Relaxed structures: Fd-3m YPt2(100) on I41/a CaMoO4(001)

1 cell of YPt2(100) on 1 of CaMoO4(001), with [01-1] along [100]; the film is strained by −3.5% and −3.5% in the plane and +4.0% along its normal. The learned potential PET-MAD placed the film on the substrate, for up to three pairs of terminations. DFT then relaxed up to 6 Å on each side of the interface, with the rest of the substrate held and the rest of the film rigid, and the same atoms of each slab alone.

The interface (7 Ca, 7 Mo, 28 O, 14 Pt and 7 Y atoms), relaxed in r2SCAN+rVV10:
63
Lattice="5.2092 0 0 0 5.2092 0 0 0 48" pbc="T T F"
O 4.327 1.164 7.423
O 0.876 4.057 7.422
Mo 5.205 0.004 8.397
Ca 2.602 2.605 8.45
O 1.283 0.893 9.301
O 3.923 4.317 9.3
O 3.955 1.758 10.236
O 1.255 3.451 10.238
Ca 2.603 0 11.174
Mo 0 2.604 11.178
O 0.802 1.357 12.15
O 4.406 3.852 12.149
O 3.404 1.343 13.059
O 1.805 3.866 13.059
Ca 0 0 14.027
Mo 2.605 2.605 14.027
O 1.343 1.805 14.995
O 3.866 3.404 14.995
O 3.866 0.799 15.885
O 1.343 4.41 15.885
Mo 2.605 0 16.853
Ca 0 2.605 16.853
O 1.805 1.262 17.821
O 3.404 3.947 17.821
O 4.41 1.262 18.711
O 0.799 3.947 18.711
Mo 0 0 19.679
Ca 2.605 2.605 19.679
O 1.262 0.799 20.647
O 3.947 4.41 20.647
O 3.947 1.787 21.528
O 1.26 3.426 21.534
Ca 2.598 0.005 22.504
Mo 5.202 2.612 22.474
O 0.84 1.404 23.471
O 4.361 3.83 23.464
O 3.425 1.248 24.39
O 1.785 3.996 24.428
Ca 5.196 0.025 25.249
Mo 2.616 2.616 25.225
O 1.289 1.875 26.233
O 3.958 3.362 26.215
Y 0.004 2.611 27.88
Pt 4.049 0.172 28.774
Pt 1.558 4.99 29.104
Y 2.603 2.465 30.083
Pt 5.042 3.72 30.777
Pt 0.016 1.098 31.011
Y 2.577 5.097 31.994
Pt 1.331 2.593 32.829
Pt 3.952 2.528 32.977
Y 5.156 5.15 33.904
Pt 2.553 1.245 34.897
Pt 2.551 3.848 34.896
Y 5.164 2.544 35.888
Pt 3.868 5.148 36.828
Pt 1.269 5.154 36.852
Y 2.558 2.54 37.963
Pt 5.152 1.234 38.778
Pt 5.159 3.834 38.757
Y 2.565 5.15 40.209
Pt 1.298 2.545 40.683
Pt 3.829 2.548 40.698

The strained slab of Fd-3m YPt2(100) alone (14 Pt and 7 Y atoms), relaxed in r2SCAN+rVV10:
21
Lattice="5.2092 0 0 0 5.2092 0 0 0 25.92" pbc="T T F"
Y 0.107 2.498 6.655
Pt 4.055 0.058 7.373
Pt 1.553 5.176 7.651
Y 2.673 2.491 8.672
Pt 5.207 3.671 9.291
Pt 5.208 1.053 9.637
Y 2.611 5.12 10.586
Pt 1.341 2.584 11.445
Pt 3.961 2.596 11.511
Y 0.004 5.182 12.479
Pt 2.611 1.276 13.472
Pt 2.609 3.879 13.471
Y 0.012 2.575 14.463
Pt 1.327 5.185 15.427
Pt 3.925 5.179 15.402
Y 2.616 2.571 16.538
Pt 0.008 3.866 17.332
Pt 0.001 1.265 17.353
Y 2.623 5.181 18.784
Pt 1.356 2.576 19.258
Pt 3.887 2.579 19.273

The interface (7 Ca, 7 Mo, 28 O, 14 Pt and 7 Y atoms), relaxed in r2SCAN+rVV10:
63
Lattice="5.2092 0 0 0 5.2092 0 0 0 48" pbc="T T F"
O 4.327 1.164 7.28
O 0.876 4.057 7.278
Mo 5.205 0.004 8.253
Ca 2.602 2.605 8.306
O 1.283 0.893 9.157
O 3.923 4.317 9.156
O 3.955 1.758 10.092
O 1.255 3.451 10.095
Ca 2.603 0 11.03
Mo 0 2.604 11.035
O 0.802 1.357 12.006
O 4.406 3.852 12.006
O 3.404 1.343 12.916
O 1.805 3.866 12.916
Ca 0 0 13.884
Mo 2.605 2.605 13.884
O 1.343 1.805 14.851
O 3.866 3.404 14.851
O 3.866 0.799 15.742
O 1.343 4.41 15.742
Mo 2.605 0 16.71
Ca 0 2.605 16.71
O 1.805 1.262 17.678
O 3.404 3.947 17.678
O 4.41 1.262 18.568
O 0.799 3.947 18.568
Mo 0 0 19.536
Ca 2.605 2.605 19.536
O 1.262 0.799 20.504
O 3.947 4.41 20.504
O 3.903 1.803 21.424
O 1.288 3.43 21.381
Mo 0.001 2.628 22.311
Ca 2.604 0.016 22.417
O 0.775 1.362 23.279
O 4.424 3.877 23.286
O 1.82 3.915 24.323
O 3.35 1.276 24.679
Ca 0.012 0.023 25.087
Mo 2.492 2.685 25.409
O 1.024 1.803 26.1
O 4.071 3.506 26.146
Pt 2.627 4.172 27.662
Y 0.132 2.728 27.875
Pt 3.94 0.574 29.32
Pt 1.355 0.371 29.4
Y 2.694 3.055 30.235
Pt 0.111 2.015 31.135
Pt 5.159 4.631 31.492
Y 2.61 0.527 32.306
Pt 1.311 3.08 33.283
Pt 3.916 3.08 33.283
Y 0.009 0.474 34.275
Pt 2.615 1.778 35.268
Pt 2.613 4.381 35.267
Y 0.004 3.079 36.202
Pt 3.959 0.473 37.215
Pt 1.341 0.478 37.255
Y 2.575 3.079 38.118
Pt 0.052 1.809 39.202
Pt 0.056 4.348 39.199
Y 2.513 0.477 40.201
Pt 3.392 3.082 40.706

The strained slab of Fd-3m YPt2(100) alone (14 Pt and 7 Y atoms), relaxed in r2SCAN+rVV10:
21
Lattice="5.2092 0 0 0 5.2092 0 0 0 25.92" pbc="T T F"
Pt 2.659 3.95 6.555
Y 0.05 2.955 7.008
Pt 3.958 0.582 8.001
Pt 1.419 0.564 8.081
Y 2.647 3.006 9.101
Pt 0.021 4.26 9.848
Pt 0.024 1.64 10.13
Y 2.627 0.443 11.069
Pt 1.322 3.12 11.989
Pt 3.928 3.12 11.989
Y 0.021 0.515 12.982
Pt 2.627 1.818 13.975
Pt 2.625 4.422 13.974
Y 0.016 3.12 14.909
Pt 3.971 0.514 15.922
Pt 1.353 0.519 15.961
Y 2.586 3.12 16.825
Pt 0.064 1.849 17.909
Pt 0.068 4.388 17.905
Y 2.524 0.517 18.907
Pt 3.404 3.123 19.412

The interface (7 Ca, 7 Mo, 28 O, 14 Pt and 7 Y atoms), relaxed in r2SCAN+rVV10:
63
Lattice="5.2092 0 0 0 5.2092 0 0 0 48" pbc="T T F"
O 4.327 1.164 7.374
O 0.876 4.057 7.372
Mo 5.205 0.004 8.347
Ca 2.602 2.605 8.4
O 3.923 4.317 9.25
O 1.283 0.893 9.251
O 3.955 1.758 10.186
O 1.255 3.451 10.188
Ca 2.603 0 11.124
Mo 0 2.604 11.128
O 0.802 1.357 12.1
O 4.406 3.852 12.1
O 3.404 1.343 13.009
O 1.805 3.866 13.009
Ca 0 0 13.977
Mo 2.605 2.605 13.977
O 1.343 1.805 14.945
O 3.866 3.404 14.945
O 3.866 0.799 15.835
O 1.343 4.41 15.835
Mo 2.605 0 16.803
Ca 0 2.605 16.803
O 1.805 1.262 17.771
O 3.404 3.947 17.771
O 4.41 1.262 18.662
O 0.799 3.947 18.662
Mo 0 0 19.63
Ca 2.605 2.605 19.63
O 1.262 0.799 20.597
O 3.947 4.41 20.597
O 3.941 1.791 21.489
O 1.271 3.416 21.49
Mo 0.003 2.601 22.431
Ca 2.607 5.206 22.451
O 0.819 1.371 23.424
O 4.399 3.83 23.426
O 3.381 1.253 24.359
O 1.84 3.948 24.363
Mo 2.61 2.599 25.245
Ca 0.006 5.204 25.207
O 1.272 1.925 26.241
O 3.948 3.27 26.245
Y 0.006 2.589 28.014
Pt 3.911 0.076 28.079
Pt 1.306 5.104 28.09
Pt 2.61 1.288 30.037
Pt 2.63 3.892 30.039
Y 0.008 5.192 30.724
Pt 1.302 2.568 31.958
Pt 3.886 2.606 31.999
Y 2.611 5.193 32.901
Pt 0.017 1.286 33.924
Pt 0.015 3.89 33.923
Y 2.621 2.588 34.916
Pt 1.323 5.194 35.892
Pt 3.919 5.191 35.893
Y 0.016 2.585 36.81
Pt 2.627 1.288 37.885
Pt 2.614 3.886 37.883
Y 0.018 5.192 38.704
Pt 1.258 2.574 39.835
Pt 3.976 2.601 39.838
Y 2.619 5.183 40.655

The strained slab of Fd-3m YPt2(100) alone (14 Pt and 7 Y atoms), relaxed in r2SCAN+rVV10:
21
Lattice="5.2092 0 0 0 5.2092 0 0 0 25.6" pbc="T T F"
Pt 3.783 5.195 6.417
Pt 1.129 5.174 6.635
Y 5.105 2.576 7.105
Pt 2.651 3.863 8.409
Pt 2.628 1.242 8.451
Y 5.14 5.179 9.3
Pt 1.069 2.587 10.155
Pt 3.658 2.579 10.558
Y 2.538 5.184 11.384
Pt 0.019 1.28 12.332
Pt 0.018 3.883 12.332
Y 2.623 2.582 13.325
Pt 1.325 5.188 14.301
Pt 3.922 5.184 14.302
Y 0.018 2.578 15.219
Pt 2.629 1.282 16.294
Pt 2.616 3.879 16.292
Y 0.02 5.185 17.113
Pt 1.26 2.567 18.244
Pt 3.978 2.594 18.246
Y 2.621 5.176 19.064
